Relaxed structures: R-3m BaGeF6(01-12) on Pm-3m BaSnO3(110)

2 cells of BaGeF6(01-12) on 3 of BaSnO3(110), with [2-1-10] along [1-11]; the film is strained by +4.9% and −1.8% in the plane and −1.3% along its normal. The learned potential PET-MAD placed the film on the substrate, for up to three pairs of terminations. DFT then relaxed up to 6 Å on each side of the interface, with the rest of the substrate held and the rest of the film rigid, and the same atoms of each slab alone.

The interface (33 Ba, 72 F, 12 Ge, 63 O and 21 Sn atoms), relaxed in r2SCAN+rVV10:
201
Lattice="4.1233 5.8312 0 -8.2465 5.8312 0 0 0 53.76" pbc="T T F"
O -6.184 4.471 7.375
O -2.061 4.47 7.375
O 2.063 4.471 7.375
Ba -4.122 5.684 8.383
Ba 0.001 5.684 8.383
Ba -4.122 11.515 8.383
O 0.001 2.621 8.527
O -4.122 8.452 8.527
O 0.001 8.452 8.527
Sn -2.06 2.974 8.624
Sn 2.063 2.974 8.624
Sn -2.06 8.805 8.624
O -6.185 7.136 9.822
O -2.061 7.136 9.822
O 2.062 7.136 9.822
O -2.065 4.23 10.195
O 2.058 4.23 10.195
O -2.065 10.061 10.195
O -0.001 0.017 11.454
Ba -0.002 2.889 11.505
Sn -6.185 5.826 11.458
O -4.124 5.848 11.454
Sn -2.062 5.826 11.458
O -0.001 5.848 11.454
Sn 2.061 5.826 11.458
Ba -4.126 8.72 11.505
Ba -0.003 8.72 11.505
O -2.062 1.458 12.927
O -6.185 4.373 12.927
O -2.062 4.373 12.927
O 2.062 4.373 12.927
O -6.185 7.289 12.927
O -2.062 7.289 12.927
Ba 0 0 14.385
O -4.123 2.916 14.385
Sn -2.062 2.916 14.385
O 0 2.916 14.385
Sn 2.062 2.916 14.385
Ba -4.123 5.831 14.385
Ba 0 5.831 14.385
O -4.123 8.747 14.385
Sn -2.062 8.747 14.385
O -2.062 1.458 15.843
O -6.185 4.373 15.843
O -2.062 4.373 15.843
O 2.062 4.373 15.843
O -6.185 7.289 15.843
O -2.062 7.289 15.843
O 0 0 17.3
Ba -4.123 2.916 17.3
Ba 0 2.916 17.3
Sn -6.185 5.831 17.3
O -4.123 5.831 17.3
Sn -2.062 5.831 17.3
O 0 5.831 17.3
Sn 2.062 5.831 17.3
Ba -4.123 8.747 17.3
O -2.062 1.458 18.758
O -6.185 4.373 18.758
O -2.062 4.373 18.758
O 2.062 4.373 18.758
O -6.185 7.289 18.758
O -2.062 7.289 18.758
Ba 0 0 20.216
O -4.123 2.916 20.216
Sn -2.062 2.916 20.216
O 0 2.916 20.216
Sn 2.062 2.916 20.216
Ba -4.123 5.831 20.216
Ba 0 5.831 20.216
O -4.123 8.747 20.216
Sn -2.062 8.747 20.216
O -2.062 1.458 21.674
O -6.185 4.373 21.674
O -2.062 4.373 21.674
O 2.062 4.373 21.674
O -6.185 7.289 21.674
O -2.062 7.289 21.674
O 0.001 0.019 23.141
Ba -0.022 2.908 23.099
Sn -6.191 5.816 23.147
O -4.132 5.837 23.145
Sn -2.053 5.828 23.125
O 0.008 5.841 23.116
Sn 2.061 5.848 23.136
Ba -4.103 8.733 23.103
Ba 0.002 8.727 23.136
O -2.058 4.296 24.458
O 2.058 4.32 24.463
O -2.072 10.142 24.543
O -2.047 7.214 24.635
O 2.037 7.193 24.739
O -6.166 7.131 24.755
O 0.002 2.675 25.933
Sn 2.04 2.95 25.9
Sn -2.037 2.997 26.025
O -4.138 8.61 25.964
O 0.011 8.642 25.997
Sn -2.061 8.726 26.007
Ba -4.073 5.734 26.092
Ba 0.028 5.812 26.187
Ba -4.196 11.555 26.236
O -6.155 4.408 27.336
O -1.957 4.511 27.272
O 1.962 4.231 27.362
F -2.151 7.258 27.43
F -1.867 1.474 27.756
F -6.976 6.403 28.648
F 0.26 6.62 29.003
Ge -6.357 4.665 29.093
F -4.694 5.448 29.139
F -3.905 9.844 29.09
F -3.016 3.19 29.396
Ba 1.9 3.139 29.617
Ba -2.188 5.786 29.56
Ge 1.779 7.407 29.56
F -1.586 8.931 29.777
F 2.468 5.778 29.913
F -0.707 2.208 29.962
F -6.568 5.136 30.847
F -0.019 4.584 30.904
F -4.15 7.461 30.899
F 1.313 7.473 31.296
F -2.296 4.437 32.004
F -1.031 6.58 32.032
F -6.433 7.525 32.026
F -4.959 9.552 32.033
Ba -4.813 3.437 32.42
Ba -0.608 0.538 32.507
Ge -4.735 7.829 32.549
Ge -0.631 4.902 32.562
F -0.317 3.196 33.074
F 1.052 5.259 33.109
F -4.468 6.11 33.054
F -3.053 8.163 33.124
F -2.713 2.015 33.916
F -6.837 4.931 33.916
F -1.191 5.278 34.201
F -5.315 8.194 34.201
F 0.615 1.179 35.024
F -3.509 4.095 35.024
F 3.277 4.975 35.017
F -0.846 7.891 35.017
Ge -3.276 2.395 35.578
Ba 0.849 3.853 35.576
Ge -7.399 5.311 35.578
Ba -3.275 6.768 35.576
F -1.584 2.737 36.139
F -5.707 5.652 36.139
F 1.083 6.527 36.132
F -3.04 9.443 36.132
F -1.235 5.343 36.955
F -5.358 8.259 36.955
F -3.836 2.775 37.24
F -7.959 5.691 37.24
F 0.632 2.472 38.055
F 2.093 4.507 38.063
F -3.491 5.388 38.055
F -2.03 7.423 38.063
Ba -1.796 1.349 38.615
Ba -5.92 4.265 38.615
Ge -1.798 5.723 38.616
Ge -5.921 8.639 38.616
F -1.562 4.024 39.17
F -0.106 6.065 39.177
F -5.685 6.94 39.17
F -4.229 8.98 39.177
F -3.88 2.84 39.993
F -8.003 5.756 39.993
F 1.765 3.187 40.278
F -2.358 6.103 40.278
F -0.592 2.005 41.135
F -4.715 4.921 41.135
F 2.117 5.807 41.121
F -2.006 8.722 41.121
Ge -0.316 0.301 41.645
Ge -4.439 3.217 41.645
Ba -0.3 4.664 41.723
Ba -4.423 7.579 41.723
F -2.752 3.542 42.204
F -6.875 6.457 42.204
F -0.04 7.347 42.191
F -4.163 10.262 42.191
F 1.765 3.212 43.124
F -2.358 6.128 43.124
F -0.854 0.668 43.334
F -4.977 3.583 43.334
F -0.513 3.284 44.143
F -4.637 6.2 44.143
F 0.919 5.324 44.152
F -3.204 8.24 44.152
Ba -2.881 2.112 44.567
Ba -7.004 5.028 44.567
Ge 1.201 3.6 44.805
Ge -2.922 6.516 44.805
F -2.805 4.765 45.241
F -1.236 6.994 45.247
F -6.928 7.681 45.241
F -5.359 9.91 45.247
F 0.567 4.045 46.359
F -3.557 6.961 46.359

The strained slab of R-3m BaGeF6(01-12) alone (12 Ba, 72 F and 12 Ge atoms), relaxed in r2SCAN+rVV10:
96
Lattice="4.1233 5.8312 0 -8.2465 5.8312 0 0 0 32" pbc="T T F"
F -1.518 1.174 6.767
F -5.642 4.089 6.767
F -2.293 3.348 7.908
F -6.417 6.264 7.908
F 0.284 6.951 7.891
F -3.838 9.866 7.891
Ge -2.154 1.598 8.325
Ge -6.277 4.514 8.325
Ba 1.932 3.083 8.552
Ba -2.192 5.998 8.552
F -0.44 1.923 8.981
F -4.563 4.838 8.981
F 2.262 5.704 8.965
F -1.861 8.62 8.965
F -0.099 4.539 9.762
F -4.223 7.453 9.762
F -2.713 1.973 10.01
F -6.836 4.889 10.01
F -2.324 4.573 10.9
F -0.922 6.601 10.91
F -6.447 7.488 10.899
F -5.046 9.517 10.911
Ba -0.646 0.534 11.377
Ba -4.77 3.45 11.377
Ge -0.635 4.9 11.452
Ge -4.758 7.816 11.452
F -0.355 3.197 11.96
F 1.054 5.236 11.97
F -4.479 6.113 11.96
F -3.069 8.151 11.97
F -2.712 2.016 12.82
F -6.835 4.931 12.82
F -1.19 5.279 13.105
F -5.313 8.194 13.105
F 0.616 1.18 13.928
F -3.507 4.095 13.928
F 3.278 4.976 13.92
F -0.845 7.891 13.92
Ge -3.275 2.396 14.481
Ba 0.85 3.853 14.48
Ge -7.398 5.311 14.481
Ba -3.273 6.769 14.48
F -1.583 2.737 15.042
F -5.706 5.653 15.042
F 1.084 6.528 15.035
F -3.039 9.443 15.035
F -1.234 5.344 15.858
F -5.357 8.259 15.858
F -3.835 2.775 16.143
F -7.958 5.691 16.143
F 0.633 2.473 16.958
F 2.094 4.508 16.966
F -3.49 5.388 16.958
F -2.029 7.423 16.966
Ba -1.795 1.35 17.518
Ba -5.918 4.266 17.518
Ge -1.796 5.724 17.52
Ge -5.92 8.639 17.52
F -1.561 4.024 18.073
F -0.104 6.065 18.08
F -5.684 6.94 18.073
F -4.227 8.981 18.08
F -3.878 2.841 18.896
F -8.002 5.756 18.896
F 1.767 3.188 19.181
F -2.357 6.103 19.181
F -0.591 2.006 20.038
F -4.714 4.921 20.038
F 2.118 5.807 20.024
F -2.005 8.723 20.024
Ge -0.315 0.302 20.548
Ge -4.438 3.217 20.548
Ba -0.298 4.664 20.626
Ba -4.422 7.58 20.626
F -2.751 3.542 21.108
F -6.874 6.458 21.108
F -0.039 7.347 21.095
F -4.162 10.263 21.095
F 1.766 3.213 22.027
F -2.357 6.128 22.027
F -0.853 0.668 22.237
F -4.976 3.584 22.237
F -0.512 3.285 23.046
F -4.635 6.2 23.046
F 0.92 5.325 23.055
F -3.203 8.24 23.055
Ba -2.88 2.113 23.471
Ba -7.003 5.029 23.471
Ge 1.202 3.601 23.709
Ge -2.921 6.516 23.709
F -2.804 4.766 24.144
F -6.927 7.681 24.144
F -1.234 6.995 24.15
F -5.358 9.91 24.15
F 0.568 4.045 25.262
F -3.555 6.961 25.262
